Relaxed structures: Pm-3m ThRh3(110) on P63/mmc Os(0001)

3 cells of ThRh3(110) on 11 of Os(0001), with [1-11] along [5-4-10]; the film is strained by +3.1% and −3.3% in the plane and +0.4% along its normal. The learned potential PET-MAD placed the film on the substrate, for up to three pairs of terminations. DFT then relaxed up to 6 Å on each side of the interface, with the rest of the substrate held and the rest of the film rigid, and the same atoms of each slab alone.

The interface (66 Os, 36 Rh and 12 Th atoms), relaxed in r2SCAN+rVV10:
114
Lattice="-1.3642 7.0887 0 -9.5496 -2.3629 0 0 0 35.84" pbc="T T F"
Os -9.546 -0.785 6.567
Os -6.818 -0.785 6.567
Os -4.089 -0.785 6.567
Os -8.182 1.578 6.567
Os -5.454 1.578 6.567
Os -2.725 1.578 6.567
Os -9.546 3.941 6.567
Os -6.818 3.941 6.567
Os -4.089 3.941 6.567
Os -1.361 3.941 6.567
Os -2.725 6.304 6.567
Os -8.182 -1.574 8.654
Os -9.547 0.789 8.654
Os -6.818 0.789 8.654
Os -4.09 0.789 8.654
Os -1.361 0.789 8.654
Os -8.182 3.152 8.654
Os -5.454 3.152 8.654
Os -2.725 3.152 8.654
Os -6.818 5.515 8.654
Os -4.09 5.515 8.654
Os -1.361 5.515 8.654
Os -9.549 -0.787 10.835
Os -6.821 -0.787 10.835
Os -4.092 -0.787 10.835
Os -8.185 1.576 10.835
Os -5.456 1.576 10.835
Os -2.728 1.576 10.835
Os -9.549 3.939 10.835
Os -6.821 3.938 10.835
Os -4.092 3.938 10.835
Os -1.364 3.939 10.835
Os -2.728 6.301 10.835
Os -8.195 -1.571 13.017
Os -9.549 0.784 13.015
Os -6.829 0.783 13.009
Os -4.095 0.777 13.025
Os -1.365 0.785 13.011
Os -8.185 3.139 13.021
Os -5.46 3.149 13.007
Os -2.736 3.147 13.028
Os -6.822 5.5 13.025
Os -4.096 5.508 13.005
Os -1.371 5.516 13.028
Os -6.815 -0.788 15.147
Os -5.456 1.576 15.14
Os -1.364 3.937 15.141
Os -9.539 3.953 15.15
Os -9.568 -0.775 15.184
Os -4.094 -0.806 15.166
Os -8.192 1.569 15.19
Os -2.728 1.572 15.153
Os -6.825 3.924 15.177
Os -4.095 3.943 15.178
Os -2.748 6.319 15.166
Os -4.128 0.807 17.219
Os -1.4 5.568 17.199
Os -8.222 -1.56 17.265
Os -6.771 0.731 17.255
Os -9.569 0.803 17.299
Os -1.33 0.782 17.331
Os -5.415 3.103 17.277
Os -8.204 3.153 17.279
Os -2.741 3.191 17.262
Os -6.848 5.51 17.29
Os -4.062 5.489 17.306
Rh -4.246 -0.648 19.375
Rh -7.981 1.331 19.378
Rh -3.203 1.786 19.39
Rh -6.841 3.731 19.398
Rh -1.959 4.498 19.412
Rh -10.537 4.585 19.433
Th -6.777 -1.209 20.47
Rh -1.918 -0.274 20.593
Rh -5.589 1.436 20.578
Th -0.719 2.388 20.584
Th -4.416 4.12 20.646
Rh -9.174 2.998 20.814
Rh -9.059 -1.956 22.141
Rh -4.356 -0.783 22.09
Rh -7.985 0.772 22.099
Rh -3.172 1.969 22.118
Rh -6.831 3.664 22.128
Rh -2.05 4.651 22.136
Rh -6.724 -1.36 23.541
Th -1.944 -0.208 23.54
Th -5.585 1.394 23.526
Rh -0.8 2.548 23.569
Th -9.214 2.953 23.607
Rh -4.441 4.142 23.566
Rh -9.102 -1.963 24.995
Rh -4.327 -0.785 24.994
Rh -7.965 0.79 24.994
Rh -3.191 1.975 24.995
Rh -6.829 3.551 24.995
Rh -2.053 4.728 24.994
Th -6.714 -1.373 26.447
Th -0.802 2.566 26.447
Th -4.44 4.141 26.447
Rh -1.939 -0.192 26.461
Rh -5.577 1.383 26.461
Rh -9.215 2.959 26.461
Rh -9.119 -2.008 27.958
Rh -4.309 -0.744 27.965
Rh -7.947 0.831 27.965
Rh -3.207 1.93 27.958
Rh -6.845 3.506 27.958
Rh -2.035 4.769 27.965
Rh -6.715 -1.38 29.206
Rh -0.804 2.558 29.206
Rh -4.442 4.133 29.206
Th -1.934 -0.193 29.267
Th -5.572 1.382 29.267
Th -9.21 2.958 29.267

The strained slab of Pm-3m ThRh3(110) alone (36 Rh and 12 Th atoms), relaxed in r2SCAN+rVV10:
48
Lattice="-1.3642 7.0887 0 -9.5496 -2.3629 0 0 0 23.04" pbc="T T F"
Rh -9.217 -2.075 6.637
Rh -4.325 -0.666 6.637
Rh -7.965 0.909 6.638
Rh -3.306 1.859 6.636
Rh -6.943 3.435 6.638
Rh -2.051 4.851 6.637
Th -6.771 -1.373 7.651
Th -0.861 2.568 7.652
Th -4.497 4.139 7.653
Rh -1.996 -0.191 7.878
Rh -5.635 1.383 7.88
Rh -9.273 2.96 7.88
Rh -9.134 -1.902 9.289
Rh -4.409 -0.841 9.288
Rh -8.049 0.736 9.289
Rh -3.22 2.033 9.289
Rh -6.859 3.608 9.289
Rh -2.137 4.674 9.288
Rh -6.771 -1.372 10.684
Th -1.997 -0.19 10.703
Th -5.634 1.385 10.704
Rh -0.86 2.567 10.686
Th -9.273 2.961 10.704
Rh -4.498 4.141 10.686
Rh -9.159 -1.96 12.132
Rh -4.384 -0.782 12.131
Rh -8.022 0.793 12.131
Rh -3.248 1.978 12.132
Rh -6.886 3.553 12.132
Rh -2.11 4.731 12.131
Th -6.771 -1.37 13.584
Rh -1.996 -0.189 13.598
Rh -5.634 1.386 13.598
Th -0.859 2.568 13.584
Rh -9.272 2.961 13.598
Th -4.497 4.144 13.584
Rh -9.176 -2.005 15.095
Rh -4.366 -0.741 15.102
Rh -8.004 0.834 15.102
Rh -3.264 1.933 15.095
Rh -6.902 3.508 15.095
Rh -2.092 4.772 15.102
Rh -6.772 -1.377 16.343
Rh -0.861 2.561 16.343
Rh -4.499 4.136 16.343
Th -1.991 -0.19 16.404
Th -5.629 1.385 16.404
Th -9.267 2.961 16.404

The interface (66 Os, 36 Rh and 12 Th atoms), relaxed in r2SCAN+rVV10:
114
Lattice="-1.3642 7.0887 0 -9.5496 -2.3629 0 0 0 38.4" pbc="T T F"
Os -9.546 -0.785 7.528
Os -6.818 -0.785 7.528
Os -4.089 -0.785 7.528
Os -8.182 1.578 7.528
Os -5.454 1.578 7.528
Os -2.725 1.578 7.528
Os -9.546 3.941 7.528
Os -6.818 3.941 7.528
Os -4.089 3.941 7.528
Os -1.361 3.941 7.528
Os -2.725 6.304 7.528
Os -8.182 -1.574 9.615
Os -9.547 0.789 9.615
Os -6.818 0.789 9.615
Os -4.09 0.789 9.615
Os -1.361 0.789 9.615
Os -8.182 3.152 9.615
Os -5.454 3.152 9.615
Os -2.725 3.152 9.615
Os -6.818 5.515 9.615
Os -4.09 5.515 9.615
Os -1.361 5.515 9.615
Os -9.549 -0.787 11.795
Os -6.821 -0.787 11.795
Os -4.092 -0.787 11.795
Os -8.185 1.576 11.795
Os -5.456 1.576 11.795
Os -2.728 1.576 11.795
Os -9.549 3.939 11.795
Os -6.821 3.938 11.795
Os -4.092 3.938 11.795
Os -1.364 3.939 11.795
Os -2.728 6.301 11.795
Os -8.188 -1.576 13.985
Os -9.552 0.778 13.967
Os -6.823 0.78 13.982
Os -4.09 0.78 13.979
Os -1.369 0.778 13.987
Os -8.186 3.138 13.978
Os -5.459 3.145 13.986
Os -2.732 3.148 13.987
Os -6.817 5.508 13.978
Os -4.098 5.506 13.982
Os -1.368 5.508 13.979
Os -9.561 -0.792 16.125
Os -6.818 -0.785 16.118
Os -4.084 -0.784 16.148
Os -8.191 1.566 16.137
Os -5.455 1.579 16.117
Os -2.717 1.581 16.123
Os -9.54 3.936 16.105
Os -6.817 3.931 16.11
Os -4.103 3.937 16.131
Os -1.368 3.94 16.119
Os -2.744 6.302 16.133
Os -8.224 -1.586 18.193
Os -9.574 0.767 18.23
Os -6.786 0.771 18.217
Os -4.057 0.84 18.221
Os -8.159 3.128 18.225
Os -5.514 3.123 18.245
Os -2.73 3.174 18.235
Os -6.806 5.509 18.224
Os -1.338 5.521 18.179
Os -1.371 0.768 18.289
Os -4.092 5.475 18.255
Rh -6.886 -0.864 20.281
Rh -9.5 3.934 20.308
Rh -4.267 3.551 20.416
Rh -9.552 -0.945 20.488
Rh -2.506 1.769 20.479
Rh -6.772 4.02 20.63
Th -4.25 -0.247 21.091
Th -7.924 1.506 21.094
Th -2.147 5.109 21.09
Rh -5.493 2.072 22.491
Rh -0.756 3.024 22.522
Rh -1.855 0.323 22.608
Rh -4.399 4.777 22.699
Rh -6.541 -0.648 22.763
Rh -9.209 3.375 22.771
Th -9.023 -1.404 23.985
Th -3.127 2.514 23.993
Th -6.774 4.093 24.046
Rh -4.24 -0.192 24.077
Rh -7.897 1.327 24.068
Rh -1.991 5.262 24.055
Rh -6.631 -0.804 25.509
Rh -1.857 0.378 25.509
Rh -5.495 1.953 25.509
Rh -0.719 3.134 25.509
Rh -9.133 3.528 25.509
Rh -4.357 4.709 25.509
Th -4.243 -0.204 26.93
Th -7.881 1.372 26.93
Th -1.969 5.31 26.93
Rh -9.019 -1.391 26.963
Rh -3.107 2.547 26.963
Rh -6.745 4.123 26.963
Rh -6.657 -0.873 28.302
Rh -0.745 3.066 28.302
Rh -4.383 4.641 28.302
Rh -1.836 0.425 28.445
Rh -5.474 2 28.445
Rh -9.112 3.575 28.445
Rh -4.27 -0.27 29.725
Rh -7.908 1.305 29.725
Rh -1.997 5.243 29.725
Th -9.092 -1.534 29.992
Th -3.18 2.404 29.992
Th -6.818 3.98 29.992
Rh -6.604 -0.659 30.891
Rh -0.692 3.28 30.891
Rh -4.33 4.855 30.891

The strained slab of Pm-3m ThRh3(110) alone (36 Rh and 12 Th atoms), relaxed in r2SCAN+rVV10:
48
Lattice="-1.3642 7.0887 0 -9.5496 -2.3629 0 0 0 24" pbc="T T F"
Rh -6.676 -1.002 6.551
Rh -9.209 3.597 6.581
Th -7.919 1.309 7.419
Rh -1.971 2.176 7.386
Rh -4.367 2.715 7.35
Th -4.376 -0.223 7.576
Th -1.975 5.182 7.58
Rh -6.742 3.955 7.748
Rh -9.128 -1.35 7.761
Rh -1.933 0.154 9.027
Rh -4.425 4.739 9.029
Rh -6.729 -0.799 9.173
Rh -5.707 1.784 9.238
Rh -0.617 3.206 9.201
Rh -9.172 3.431 9.194
Th -3.16 2.477 10.441
Rh -4.302 -0.276 10.499
Rh -2.052 5.226 10.497
Th -9.105 -1.479 10.592
Rh -7.946 1.303 10.571
Th -6.796 4.102 10.595
Rh -6.68 -0.842 12.016
Rh -1.907 0.34 12.016
Rh -5.544 1.915 12.016
Rh -0.769 3.096 12.016
Rh -9.182 3.491 12.016
Rh -4.407 4.672 12.016
Th -4.292 -0.241 13.437
Th -7.93 1.334 13.437
Th -2.018 5.272 13.437
Rh -9.068 -1.428 13.47
Rh -3.156 2.51 13.47
Rh -6.794 4.085 13.47
Rh -6.706 -0.91 14.809
Rh -0.794 3.028 14.809
Rh -4.432 4.603 14.809
Rh -1.885 0.387 14.952
Rh -5.523 1.962 14.952
Rh -9.161 3.537 14.952
Rh -4.319 -0.308 16.233
Rh -7.957 1.267 16.233
Rh -2.046 5.206 16.233
Th -9.141 -1.572 16.5
Th -3.229 2.367 16.5
Th -6.867 3.942 16.5
Rh -6.653 -0.696 17.398
Rh -0.741 3.242 17.398
Rh -4.379 4.817 17.398

The interface (66 Os, 36 Rh and 12 Th atoms), relaxed in r2SCAN+rVV10:
114
Lattice="-1.3642 7.0887 0 -9.5496 -2.3629 0 0 0 36" pbc="T T F"
Os -9.546 -0.785 6.517
Os -6.818 -0.785 6.517
Os -4.089 -0.785 6.517
Os -8.182 1.578 6.517
Os -5.454 1.578 6.517
Os -2.725 1.578 6.517
Os -9.546 3.941 6.517
Os -6.818 3.941 6.517
Os -4.089 3.941 6.517
Os -1.361 3.941 6.517
Os -2.725 6.304 6.517
Os -8.182 -1.574 8.604
Os -9.547 0.789 8.604
Os -6.818 0.789 8.604
Os -4.09 0.789 8.604
Os -1.361 0.789 8.604
Os -8.182 3.152 8.604
Os -5.454 3.152 8.604
Os -2.725 3.152 8.604
Os -6.818 5.515 8.604
Os -4.09 5.515 8.604
Os -1.361 5.515 8.604
Os -9.549 -0.787 10.784
Os -6.821 -0.787 10.784
Os -4.092 -0.787 10.784
Os -8.185 1.576 10.784
Os -5.456 1.576 10.784
Os -2.728 1.576 10.784
Os -9.549 3.939 10.784
Os -6.821 3.938 10.784
Os -4.092 3.938 10.784
Os -1.364 3.939 10.784
Os -2.728 6.301 10.784
Os -8.188 -1.578 12.969
Os -9.548 0.778 12.978
Os -6.822 0.785 12.971
Os -4.098 0.779 12.975
Os -1.361 0.776 12.969
Os -8.187 3.135 12.978
Os -5.457 3.144 12.964
Os -2.731 3.146 12.979
Os -6.822 5.5 12.979
Os -4.092 5.506 12.972
Os -1.367 5.513 12.969
Os -9.559 -0.786 15.132
Os -6.816 -0.773 15.099
Os -4.078 -0.805 15.095
Os -8.179 1.553 15.134
Os -5.466 1.583 15.104
Os -2.727 1.571 15.097
Os -9.549 3.945 15.097
Os -6.827 3.921 15.124
Os -1.349 3.941 15.091
Os -4.101 3.954 15.118
Os -2.741 6.299 15.125
Os -8.116 -1.567 17.175
Os -4.111 0.742 17.171
Os -1.407 0.801 17.221
Os -8.239 3.123 17.209
Os -5.433 3.137 17.212
Os -2.686 3.212 17.169
Os -6.802 5.543 17.186
Os -1.384 5.51 17.186
Os -9.575 0.78 17.257
Os -6.782 0.773 17.27
Os -4.083 5.494 17.334
Rh -4.572 -0.599 19.505
Rh -8.21 1.012 19.501
Rh -2.244 4.768 19.517
Th -9.331 -1.828 19.763
Th -3.428 2.089 19.77
Th -6.992 3.705 19.753
Rh -6.908 -1.169 21.04
Rh -2.166 -0.14 21.006
Rh -5.803 1.455 21.092
Rh -1.012 2.763 21.077
Rh -9.442 3.053 21.069
Rh -4.637 4.356 21.053
Rh -9.325 -1.82 22.493
Th -8.181 0.931 22.537
Rh -3.401 2.114 22.523
Rh -7.041 3.683 22.508
Th -4.539 -0.649 22.567
Th -2.264 4.874 22.566
Rh -6.946 -1.252 23.972
Rh -2.143 -0.035 23.97
Rh -5.785 1.533 23.979
Rh -1.023 2.69 23.976
Rh -9.416 3.115 23.975
Rh -4.664 4.258 23.974
Th -9.316 -1.827 25.433
Rh -4.542 -0.645 25.421
Rh -8.179 0.931 25.421
Th -3.404 2.111 25.433
Th -7.042 3.686 25.433
Rh -2.268 4.869 25.421
Rh -6.907 -1.176 26.825
Rh -2.179 -0.113 26.821
Rh -5.817 1.462 26.821
Rh -0.996 2.763 26.825
Rh -9.455 3.037 26.821
Rh -4.633 4.338 26.825
Rh -9.314 -1.827 28.251
Rh -3.402 2.111 28.251
Rh -7.04 3.686 28.251
Th -4.543 -0.65 28.52
Th -8.181 0.925 28.52
Th -2.27 4.863 28.52
Rh -6.978 -1.391 29.488
Rh -2.101 0.085 29.483
Rh -5.739 1.66 29.483
Rh -1.067 2.548 29.488
Rh -9.377 3.235 29.483
Rh -4.705 4.123 29.488

The strained slab of Pm-3m ThRh3(110) alone (36 Rh and 12 Th atoms), relaxed in r2SCAN+rVV10:
48
Lattice="-1.3642 7.0887 0 -9.5496 -2.3629 0 0 0 23.04" pbc="T T F"
Th -9.317 -1.829 6.635
Th -3.405 2.11 6.635
Th -7.043 3.685 6.635
Rh -4.543 -0.648 6.707
Rh -8.181 0.927 6.707
Rh -2.269 4.865 6.707
Rh -6.939 -1.26 7.935
Rh -2.145 -0.035 7.934
Rh -5.783 1.54 7.934
Rh -1.028 2.678 7.935
Rh -9.421 3.115 7.934
Rh -4.666 4.253 7.935
Rh -9.317 -1.829 9.395
Rh -3.406 2.109 9.395
Rh -7.043 3.684 9.395
Th -4.542 -0.648 9.466
Th -8.18 0.927 9.466
Th -2.268 4.866 9.466
Rh -6.947 -1.264 10.901
Rh -2.137 -0.031 10.9
Rh -5.775 1.544 10.9
Rh -1.036 2.674 10.901
Rh -9.413 3.12 10.9
Rh -4.673 4.249 10.901
Th -9.316 -1.829 12.344
Rh -4.542 -0.647 12.332
Rh -8.18 0.928 12.332
Th -3.405 2.109 12.344
Th -7.043 3.684 12.344
Rh -2.269 4.867 12.332
Rh -6.908 -1.178 13.736
Rh -2.179 -0.116 13.732
Rh -5.817 1.46 13.732
Rh -0.996 2.76 13.736
Rh -9.455 3.035 13.732
Rh -4.634 4.335 13.736
Rh -9.315 -1.83 15.162
Rh -3.403 2.108 15.162
Rh -7.041 3.684 15.162
Th -4.544 -0.652 15.431
Th -8.182 0.923 15.431
Th -2.27 4.861 15.431
Rh -6.979 -1.393 16.399
Rh -2.102 0.082 16.394
Rh -5.74 1.658 16.394
Rh -1.067 2.545 16.399
Rh -9.378 3.233 16.394
Rh -4.705 4.121 16.399
